Relaxed surfaces of NF3 (R3m)

Miller indices refer to the conventional cell with roughly a = 7.5 Å, c = 3.6 Å. A slab's termination, or an adsorbate's site, needn't be the most stable one. Unless it was free, the lattice is the bulk crystal's, which may come from another functional.

A (21-31) slab (21 F and 7 N atoms), relaxed in r2SCAN+rVV10 with the first 10 atoms held:
28
Lattice="4.4072 0 0 0.858 6.2011 0 0 0 26.4982" pbc="T T F"
N 2.771 0.497 10.824
F 1.417 0.716 10.986
F 3.208 0.469 12.135
F 2.311 4.416 12.388
N 1.874 3.171 12.8
F 0.52 3.391 12.962
F 2.311 3.143 14.111
F 0.556 0.889 14.363
N 0.977 5.845 14.776
F 4.03 6.065 14.938
F 4.493 1.386 6.603
F 1.825 2.635 6.677
N 1.442 1.32 6.865
F 1.454 1.22 8.24
F 4.778 5.181 8.268
N 4.318 3.98 8.779
F 2.994 4.278 9.032
F 4.855 3.993 10.051
F 3.209 1.744 10.415
F 1.416 5.812 16.082
F 3.902 3.572 16.484
N 3.557 2.304 16.919
F 2.176 2.355 16.851
F 3.775 2.404 18.275
F 1.624 0.143 18.715
N 2.041 5.034 18.762
F 5.083 5.21 18.895
F 2.399 4.663 20.038

A (11-20) slab (12 F and 4 N atoms), relaxed in r2SCAN+rVV10:
16
Lattice="3.4438 0 0 1.1479 4.255 0 0 0 26.1173" pbc="T T F"
F 1.153 3.636 6.455
F 3.437 1.238 7.519
N 3.982 4.249 7.527
F 1.165 3.642 8.599
F 2.306 1.507 10.146
N 1.692 2.128 11.217
F 2.31 3.364 11.214
F 2.308 1.51 12.288
F 1.16 3.638 13.829
N 2.84 0.001 14.901
F 3.458 1.237 14.903
F 1.158 3.635 15.971
F 2.313 1.514 17.518
N 1.686 2.122 18.59
F 2.289 3.366 18.598
F 2.301 1.509 19.663

A (13-41) slab (21 F and 7 N atoms), relaxed in r2SCAN+rVV10 with the first 10 atoms held:
28
Lattice="4.8349 0 0 0.8532 7.0938 0 0 0 24.197" pbc="T T F"
N 2.982 0.894 10.395
F 2.186 1.86 10.982
F 0.619 4.253 11.183
F 3.819 0.55 11.439
N 4.617 3.484 11.969
F 3.821 4.449 12.556
F 2.255 6.843 12.758
F 0.619 3.14 13.014
N 1.418 6.074 13.544
F 5.457 7.039 14.131
F 1.341 3.233 6.292
N 0.531 2.605 7.218
F 4.621 3.666 7.7
F 3.151 6.229 7.968
F 1.415 2.391 8.257
N 2.267 5.407 8.641
F 1.388 6.327 9.182
F 3.821 1.665 9.61
F 3.009 5.044 9.747
F 2.907 2.246 14.318
F 2.255 5.733 14.589
N 2.595 1.597 15.5
F 1.293 2.004 15.705
F 3.276 2.364 16.423
N 4.711 5.358 16.542
F 5.293 6.524 17.003
F 3.471 5.408 17.148
F 5.357 4.406 17.302

A (10-11) slab (15 F and 5 N atoms), relaxed in r2SCAN+rVV10 with the first 6 atoms held:
20
Lattice="4.4072 0 0 -1.7551 4.0426 0 0 0 26.1729" pbc="T T F"
F 2.35 3.582 10.62
N 1.016 1.549 12.522
F 1.453 0.262 12.77
F -0.338 1.437 12.77
F 1.453 2.215 13.651
N 0.119 0.182 15.552
N 0.174 0.265 6.434
F 3.223 0.146 6.665
F -1.149 3.015 6.665
F 0.597 0.91 7.576
N 1.918 2.923 9.49
F 2.353 1.633 9.732
F 0.561 2.809 9.732
F 3.187 0.092 15.887
F -1.185 2.96 15.887
F 0.617 0.94 16.587
F 2.411 1.724 18.686
F 0.621 2.899 18.686
N 1.996 3.043 18.745
F 2.19 3.338 20.075

A (32-51) slab (24 F and 8 N atoms), relaxed in r2SCAN+rVV10 with the first 13 atoms held:
32
Lattice="4.4072 0 0 -0.039 9.0926 0 0 0 24.3112" pbc="T T F"
F 1.417 2.806 9.938
F 2.311 6.721 10.503
F 3.208 2.813 11.114
N 1.874 5.596 11.175
F 0.52 5.845 11.286
F 1.453 0.668 11.85
F 2.311 5.853 12.461
N 0.977 8.636 12.523
F 4.03 8.885 12.633
F 0.556 3.708 13.198
F 1.414 8.893 13.809
N 0.119 2.583 13.87
F 3.172 2.832 13.981
F 0.912 6.344 6.339
N 0.41 5.321 7.119
F 3.484 5.674 7.21
F 4.397 0.764 7.874
F 2.668 8.599 8.273
N 4.05 8.591 8.337
F 0.873 5.671 8.371
F 3.24 3.543 9.099
F 4.267 8.729 9.692
N 2.757 2.486 9.851
F 3.824 7.004 14.825
F 0.554 2.842 15.155
N 3.419 5.738 15.213
F 2.056 5.92 15.364
N 2.721 0.474 16.398
F 1.358 0.268 16.514
F 3.84 5.697 16.523
F 2.877 1.676 17.058
F 3.171 8.67 17.323

A (41-50) slab (24 F and 8 N atoms), relaxed in r2SCAN+rVV10 with the first 12 atoms held:
32
Lattice="3.4438 0 0 1.1479 11.2577 0 0 0 24.6939" pbc="T T F"
N 1.688 5.629 10.46
F 3.452 9.416 10.638
F 2.304 6.798 10.865
F 2.304 4.694 11.27
N 2.836 9.649 11.853
F 3.452 2.179 12.031
F 3.452 10.818 12.258
F 3.452 8.714 12.663
N 2.836 2.412 13.246
F 1.157 6.199 13.424
F 3.452 3.581 13.651
F 3.452 1.477 14.056
F 4.274 8.477 6.418
N 3.696 8.753 7.641
F 1.039 1.309 7.816
F 4.325 9.935 7.988
F 0.888 7.843 8.463
N 0.435 1.55 9.034
F 2.302 5.394 9.246
F 1.051 2.725 9.424
F 1.061 0.622 9.845
N 3.973 6.427 14.635
F 2.393 10.249 14.86
F 1.135 7.598 15.05
F 1.143 5.493 15.448
N 1.766 10.504 16.065
F 2.564 3.047 16.262
F 1.23 0.422 16.457
F 2.37 9.583 16.896
N 1.951 3.282 17.478
F 2.563 4.453 17.879
F 2.568 2.349 18.288

A (31-42) slab (27 F and 9 N atoms), relaxed in r2SCAN+rVV10 with the first 16 atoms held:
36
Lattice="4.4072 0 0 -1.7941 9.9266 0 0 0 24.2296" pbc="T T F"
F 0.556 3.741 10.163
N 0.119 2.44 10.319
F 2.311 6 10.364
F 3.172 2.622 10.522
F 1.414 9.818 11.397
F 0.556 2.151 11.598
N 0.977 8.517 11.553
F -0.377 8.699 11.756
F -0.341 5.969 12.631
N -0.778 4.667 12.788
F 1.414 8.228 12.832
F 2.275 4.85 12.99
F 2.311 2.119 13.866
N 1.874 0.818 14.022
F -0.341 4.378 14.067
F 0.52 1 14.225
N 3.223 4.209 6.517
F 1.841 4.272 6.527
F -0.845 5.547 6.557
F 1.571 1.575 7.705
N 1.163 0.257 7.799
F 3.494 3.815 7.811
F 4.2 0.401 7.928
F 2.308 7.543 8.876
N 1.861 6.25 9.085
F -0.262 9.867 9.088
F 0.511 6.456 9.295
F -0.83 7.926 14.755
F 2.311 0.531 15.298
N 2.682 7.025 15.311
F 1.887 7.858 16.069
F -0.946 6.424 16.276
N 0.94 3.129 16.486
F -0.437 3.143 16.616
F 1.245 4.473 16.596
F 1.33 2.652 17.718

A (10-10) slab (21 F and 7 N atoms), relaxed in r2SCAN+rVV10 with the first 12 atoms held:
28
Lattice="3.4438 0 0 0 7.3699 0 0 0 27.5405" pbc="T T F"
F 2.304 3.685 10.715
N 1.688 3.685 11.952
F 2.304 2.614 12.57
F 2.304 4.756 12.57
F 0.009 0 12.843
N 2.836 0 14.079
F 0.009 1.071 14.698
F 0.009 6.299 14.698
F 1.157 3.685 14.97
N 0.54 3.685 16.207
F 1.157 2.614 16.825
F 1.157 4.756 16.825
F 3.229 3.685 6.424
N 2.643 3.685 7.673
F 3.272 2.612 8.277
F 3.272 4.758 8.277
F 1.197 0 8.533
N 0.575 0 9.766
F 1.186 1.072 10.389
F 1.186 6.298 10.389
F 2.3 0 17.162
N 1.658 0 18.386
F 2.26 1.071 19.018
F 2.26 6.299 19.018
F 0.202 3.685 19.267
N 3.034 3.685 20.506
F 0.206 2.614 21.123
F 0.206 4.756 21.123

A (01-12) slab (21 F and 7 N atoms), relaxed in r2SCAN+rVV10 with the first 12 atoms held:
28
Lattice="4.4072 0 0 0 7.3699 0 0 0 23.6509" pbc="T T F"
N 3.668 0 9.785
F 2.314 0 10.058
F 4.105 1.071 10.541
F 4.105 6.299 10.541
N 1.016 3.685 11.447
F 4.069 3.685 11.72
F 1.453 2.614 12.203
F 1.453 4.756 12.203
N 2.771 0 13.11
F 1.417 0 13.383
F 3.208 1.071 13.866
F 3.208 6.299 13.866
N 0.037 0 6.426
F 3.088 0 6.698
F 0.471 1.071 7.18
F 0.471 6.298 7.18
N 1.978 3.685 8.063
F 0.622 3.685 8.338
F 2.413 2.614 8.818
F 2.413 4.756 8.818
N 0.231 3.685 14.828
F 3.3 3.685 15.171
F 0.705 2.614 15.558
F 0.705 4.756 15.558
N 2.048 0 16.579
F 2.878 1.071 16.849
F 2.878 6.299 16.849
F 1.224 0 17.684

A (12-32) slab (24 F and 8 N atoms), relaxed in r2SCAN+rVV10 with the first 12 atoms held:
32
Lattice="4.8349 0 0 -1.6353 7.9688 0 0 0 23.9529" pbc="T T F"
F 1.798 5.767 10.078
F -1.404 7.092 10.485
F -0.619 4.34 10.665
N 0.217 3.255 10.842
F 4.215 2.359 11.479
F 1.013 3.684 11.887
F 1.798 0.932 12.066
N 1 7.815 12.244
F 0.163 6.919 12.881
F 3.431 0.276 13.288
F 2.58 5.493 13.468
N 3.417 4.407 13.645
F 3.437 6.789 6.441
N -0.582 5.679 6.556
F 3.402 4.768 7.151
F 0.23 6.037 7.613
F 0.988 3.205 7.792
N 1.843 2.128 7.953
F 1.021 1.214 8.582
F 2.638 2.557 8.995
F 1.781 7.763 9.296
N 2.625 6.676 9.447
F 2.573 3.499 14.253
F -0.642 4.825 14.708
F 0.149 2.055 15.006
N 0.946 0.929 15.125
F 0.121 0.081 15.839
F 1.845 1.325 16.089
N 1.723 5.412 16.48
F 0.879 6.474 16.751
F 1.033 4.356 17.04
F 2.729 5.609 17.402

A (40-41) slab (24 F and 8 N atoms), relaxed in r2SCAN+rVV10 with the first 12 atoms held:
32
Lattice="6.2602 0 0 1.922 5.9578 0 0 0 24.738" pbc="T T F"
F 7.278 3.975 10.803
F 6.017 5.707 10.803
F 1.622 1.181 11.039
N 7.31 5.323 11.105
F 4.752 2.135 12.251
F 3.491 3.867 12.251
F 7.278 5.3 12.487
N 4.784 3.483 12.553
F 2.226 0.296 13.699
F 0.965 2.028 13.699
F 4.752 3.46 13.935
N 2.258 1.644 14.001
F 6.724 3.572 6.458
F 5.464 5.303 6.458
N 6.758 4.921 6.754
F 4.209 1.74 7.92
F 2.948 3.471 7.92
F 6.736 4.905 8.134
N 4.234 3.083 8.247
F 6.67 1.622 9.328
F 3.592 5.85 9.328
F 4.172 3.038 9.623
N 1.694 1.233 9.662
F 4.727 0.209 15.08
F 1.65 4.435 15.08
F 2.231 1.625 15.379
N 7.918 5.765 15.456
F 5.279 2.519 16.679
F 4.018 4.25 16.679
N 5.348 3.894 16.802
F 7.786 5.67 16.825
F 5.551 4.042 18.156

A (02-21) slab (21 F and 7 N atoms), relaxed in r2SCAN+rVV10 with the first 12 atoms held:
28
Lattice="4.8349 0 0 -0.7821 4.7712 0 0 0 28.3256" pbc="T T F"
F 3.037 3.575 11.142
N 2.2 2.59 11.63
F 3.037 1.921 12.502
F 1.404 3.308 12.502
F 0.619 0.729 13.482
N 3.835 4.515 13.971
F 3.821 0.462 14.843
F -0.163 3.846 14.843
F 2.255 2.654 15.823
N 1.418 1.669 16.312
F 2.255 1 17.184
F 0.622 2.387 17.184
F 3.814 4.491 6.329
N 2.982 3.51 6.836
F 3.827 2.851 7.706
F 2.194 4.238 7.706
F 1.42 1.671 8.797
N 0.574 0.675 9.257
F 4.6 1.377 10.127
F 0.615 4.762 10.127
F 3.842 4.523 18.043
N 3.06 3.602 18.718
F 3.98 3.031 19.574
F 2.348 4.418 19.574
N 0.729 0.858 20.989
F 1.626 1.914 20.991
F 4.568 1.336 21.813
F 0.58 4.724 21.813
